Relaxed structures: R-3m RbLaSe2(10-11) on P-3m1 Pr2O3(0001)

4 cells of RbLaSe2(10-11) on 11 of Pr2O3(0001), with [2-31-1] along [5-4-10]; the film is strained by +2.6% and −1.5% in the plane and +0.0% along its normal. The learned potential PET-MAD placed the film on the substrate, for up to three pairs of terminations. DFT then relaxed up to 6 Å on each side of the interface, with the rest of the substrate held and the rest of the film rigid, and the same atoms of each slab alone.

The interface (20 La, 99 O, 66 Pr, 20 Rb and 40 Se atoms), relaxed in r2SCAN+rVV10:
245
Lattice="-1.9409 10.0852 0 -13.5862 -3.3617 0 0 0 50.4" pbc="T T F"
O -13.587 -1.123 6.869
O -9.705 -1.123 6.869
O -5.823 -1.123 6.869
O -11.646 2.239 6.869
O -7.764 2.239 6.869
O -3.883 2.239 6.869
O -13.587 5.6 6.869
O -9.705 5.6 6.869
O -5.823 5.6 6.869
O -1.942 5.6 6.869
O -3.883 8.962 6.869
Pr -11.647 -2.245 7.526
Pr -13.588 1.116 7.526
Pr -9.706 1.116 7.526
Pr -5.825 1.116 7.526
Pr -1.943 1.116 7.526
Pr -11.647 4.478 7.526
Pr -7.766 4.478 7.526
Pr -3.884 4.478 7.526
Pr -9.706 7.84 7.526
Pr -5.825 7.84 7.526
Pr -1.943 7.84 7.526
O -13.583 -3.355 9.079
O -11.642 0.006 9.079
O -7.761 0.006 9.079
O -3.879 0.006 9.079
O -13.583 3.368 9.079
O -9.701 3.368 9.079
O -5.82 3.368 9.079
O -1.938 3.368 9.079
O -11.642 6.73 9.079
O -7.761 6.73 9.079
O -3.879 6.73 9.079
Pr -13.589 -1.122 10.593
Pr -9.707 -1.122 10.593
Pr -5.825 -1.122 10.593
Pr -11.648 2.239 10.593
Pr -7.766 2.239 10.593
Pr -3.884 2.239 10.593
Pr -13.588 5.601 10.593
Pr -9.707 5.601 10.593
Pr -5.825 5.601 10.593
Pr -1.943 5.601 10.593
Pr -3.884 8.963 10.593
O -11.643 -2.24 11.276
O -13.584 1.121 11.276
O -9.703 1.121 11.276
O -5.821 1.121 11.276
O -1.939 1.121 11.276
O -11.643 4.483 11.276
O -7.762 4.483 11.276
O -3.88 4.483 11.276
O -9.703 7.845 11.276
O -5.821 7.845 11.276
O -1.939 7.845 11.276
O -13.586 -1.121 13.068
O -9.704 -1.121 13.068
O -5.823 -1.121 13.068
O -11.645 2.241 13.068
O -7.764 2.241 13.068
O -3.882 2.241 13.068
O -13.586 5.603 13.068
O -9.704 5.603 13.068
O -5.823 5.603 13.068
O -1.941 5.603 13.068
O -3.882 8.965 13.068
Pr -11.645 -2.241 13.717
Pr -13.586 1.121 13.717
Pr -9.704 1.121 13.717
Pr -5.823 1.121 13.717
Pr -1.941 1.121 13.717
Pr -11.645 4.482 13.717
Pr -7.764 4.482 13.717
Pr -3.882 4.482 13.717
Pr -9.704 7.844 13.717
Pr -5.823 7.844 13.717
Pr -1.941 7.844 13.717
O -11.645 0 15.204
O -7.764 0 15.204
O -3.882 0 15.204
O 0 0 15.204
O -13.586 3.362 15.204
O -9.704 3.362 15.204
O -5.823 3.362 15.204
O -1.941 3.362 15.204
O -11.645 6.723 15.204
O -7.764 6.723 15.204
O -3.882 6.723 15.204
Pr -13.586 -1.121 16.691
Pr -9.704 -1.121 16.691
Pr -5.823 -1.121 16.691
Pr -11.645 2.241 16.691
Pr -7.764 2.241 16.691
Pr -3.882 2.241 16.691
Pr -13.586 5.603 16.691
Pr -9.704 5.603 16.691
Pr -5.823 5.603 16.691
Pr -1.941 5.603 16.691
Pr -3.882 8.965 16.691
O -11.645 -2.241 17.34
O -13.586 1.121 17.34
O -9.704 1.121 17.34
O -5.823 1.121 17.34
O -1.941 1.121 17.34
O -11.645 4.482 17.34
O -7.764 4.482 17.34
O -3.882 4.482 17.34
O -9.704 7.844 17.34
O -5.823 7.844 17.34
O -1.941 7.844 17.34
O -13.503 5.677 19.037
O -5.844 -1.196 19.102
O -9.726 -1.12 19.102
O -11.61 2.263 19.124
O -7.826 2.277 19.146
O -9.634 5.558 19.139
O -13.606 -1.091 19.161
O -1.901 5.51 19.158
O -3.86 2.309 19.293
O -3.954 8.945 19.254
O -5.888 5.595 19.352
Pr -1.915 1.096 19.721
Pr -1.815 7.836 19.72
Pr -11.664 -2.221 19.788
Pr -13.481 1.145 19.795
Pr -9.721 1.082 19.773
Pr -5.886 1.063 19.774
Pr -11.63 4.525 19.757
Pr -9.749 7.808 19.765
Pr -3.893 4.593 19.866
Pr -5.911 7.858 19.916
Pr -7.799 4.419 20
O -11.445 0.012 21.233
O -15.37 6.502 21.159
O -13.446 3.669 21.27
O -3.332 6.96 21.31
O -4.331 0.009 21.413
O -11.625 6.677 21.386
O -7.786 -0.111 21.459
O -6.087 2.66 21.467
O -9.977 3.45 21.469
O -8.373 6.968 21.493
O -1.922 1.479 22.03
O -13.986 1.002 22.115
O -3.841 4.346 22.252
O -5.718 7.626 22.449
Pr -3.749 9.06 22.403
Pr -4.107 2.044 22.679
Pr -11.774 2.243 22.676
Pr -13.63 5.69 22.738
Pr -5.893 -1.282 22.842
Pr -9.735 -1.111 22.773
O -7.552 4.567 22.793
Pr -9.731 5.551 22.863
Pr -2.039 5.851 22.924
Pr -7.773 2.216 23.021
Pr -13.658 -1.032 23.108
O -11.695 -2.159 23.387
Pr -5.578 5.607 23.418
O -9.817 1.104 23.469
O -2.029 8.175 23.625
O -12.14 4.306 23.95
O -9.959 7.744 24.039
O -5.885 1.078 24.11
O -3.462 5.474 24.818
Se -13.245 1.211 25.204
Se -2.295 1.403 25.173
Se -6.805 7.778 25.519
Se -9.373 4.342 25.619
Rb -3.632 8.236 25.788
Rb -10.12 1.161 26.074
La -12.458 4.051 26.206
La -5.081 0.694 26.285
La -9.646 7.278 26.302
La -2.428 4.316 26.416
Se -12.471 6.799 27.346
Se -7.658 -0.048 27.542
Se -5.016 3.396 27.525
Se -1.582 6.922 27.632
Rb -0.354 0.069 28.366
Rb -8.19 3.284 28.526
Rb -5.456 6.585 28.482
Rb -11.386 -0.316 28.692
Se -3.867 -0.202 29.113
Se -11.58 3.086 29.109
Se -1.094 3.2 29.181
Se -8.757 6.51 29.272
La -3.817 2.603 30.23
La -11.536 5.948 30.197
La -6.662 -0.764 30.254
La -14.426 2.606 30.263
Se -9.521 -1.263 31.254
Se -6.61 2.099 31.254
Se -14.374 5.46 31.254
Se -3.699 5.46 31.254
Rb -12.991 -1.377 32.149
Rb -10.079 1.985 32.149
Rb -7.168 5.347 32.149
Rb -4.257 8.708 32.149
Se -13.542 1.868 33.044
Se -2.867 1.868 33.044
Se -10.63 5.23 33.044
Se -7.719 8.591 33.044
La -8.622 -2.024 34.048
La -5.711 1.337 34.048
La -13.475 4.699 34.048
La -2.8 4.699 34.048
Se -11.465 -2.554 35.051
Se -8.553 0.808 35.051
Se -5.642 4.169 35.051
Se -2.731 7.531 35.051
Rb -12.023 0.694 35.946
Rb -1.348 0.694 35.946
Rb -9.111 4.055 35.946
Rb -6.2 7.417 35.946
Se -4.81 0.577 36.841
Se -12.573 3.939 36.841
Se -1.899 3.939 36.841
Se -9.662 7.3 36.841
La -7.654 0.046 37.845
La -4.743 3.408 37.845
La -12.507 6.77 37.845
La -1.832 6.77 37.845
Se -10.518 -0.414 38.764
Se -7.626 2.942 38.764
Se -15.389 6.304 38.764
Se -4.695 6.309 38.764
Rb -14.06 -0.539 39.82
Rb -3.297 -0.492 39.799
Rb -11.061 2.87 39.799
Rb -8.237 6.184 39.82
Se -3.944 2.722 40.627
Se -11.708 6.084 40.627
Se -6.755 -0.624 40.678
Se -14.518 2.738 40.678
La -9.709 -1.111 41.475
La -6.864 2.351 41.507
La -3.886 5.613 41.475
La -14.628 5.712 41.507
Se -12.335 -1.699 42.575
Se -9.452 1.565 42.59
Se -6.512 5.024 42.575
Se -3.629 8.288 42.59
Rb -12.655 1.475 43.489
Rb -6.832 8.198 43.489

The strained slab of R-3m RbLaSe2(10-11) alone (20 La, 20 Rb and 40 Se atoms), relaxed in r2SCAN+rVV10:
80
Lattice="-1.9409 10.0852 0 -13.5862 -3.3617 0 0 0 32" pbc="T T F"
Rb -9.486 1.204 6.54
Rb -3.664 7.92 6.543
Se -2.049 1 7.472
Se -12.688 1.096 7.457
Se -9.815 4.367 7.469
Se -6.866 7.817 7.461
La -4.672 0.412 8.588
La -1.694 3.683 8.554
La -12.437 3.774 8.588
La -9.46 7.047 8.555
Se -7.638 -0.063 9.35
Se -4.61 3.308 9.43
Se -12.376 6.669 9.431
Se -1.815 6.658 9.351
Rb -8.054 3.225 10.207
Rb -2.237 9.944 10.214
Rb -11.07 -0.196 10.25
Rb -5.248 6.529 10.254
Se -3.859 -0.288 11.304
Se -11.623 3.074 11.303
Se -0.917 3.086 11.299
Se -8.682 6.448 11.299
La -6.736 -0.743 12.224
La -14.499 2.618 12.224
La -3.801 2.607 12.23
La -11.565 5.968 12.23
Se -9.537 -1.27 13.221
Se -6.626 2.092 13.221
Se -14.389 5.454 13.221
Se -3.714 5.454 13.221
Rb -13.007 -1.383 14.115
Rb -10.095 1.978 14.115
Rb -7.184 5.34 14.115
Rb -4.273 8.702 14.115
Se -13.557 1.861 15.011
Se -2.882 1.861 15.011
Se -10.646 5.223 15.011
Se -7.735 8.585 15.011
La -8.638 -2.031 16.015
La -5.727 1.331 16.015
La -13.49 4.692 16.015
La -2.815 4.692 16.015
Se -11.48 -2.561 17.018
Se -8.569 0.801 17.018
Se -5.658 4.163 17.018
Se -2.746 7.524 17.018
Rb -12.038 0.687 17.912
Rb -1.363 0.687 17.912
Rb -9.127 4.049 17.912
Rb -6.216 7.411 17.912
Se -4.826 0.57 18.808
Se -12.589 3.932 18.808
Se -1.914 3.932 18.808
Se -9.678 7.294 18.808
La -7.67 0.04 19.812
La -4.759 3.401 19.812
La -12.522 6.763 19.812
La -1.847 6.763 19.812
Se -10.533 -0.421 20.731
Se -7.641 2.936 20.731
Se -15.405 6.297 20.731
Se -4.711 6.302 20.731
Rb -14.076 -0.546 21.787
Rb -3.313 -0.499 21.766
Rb -11.077 2.863 21.766
Rb -8.253 6.177 21.787
Se -6.77 -0.63 22.645
Se -14.534 2.731 22.645
Se -3.96 2.715 22.594
Se -11.723 6.077 22.594
La -9.724 -1.118 23.442
La -3.902 5.606 23.442
La -6.88 2.344 23.474
La -14.643 5.706 23.474
Se -12.351 -1.706 24.541
Se -6.528 5.018 24.541
Se -9.467 1.558 24.557
Se -3.645 8.281 24.557
Rb -12.671 1.468 25.456
Rb -6.848 8.192 25.456
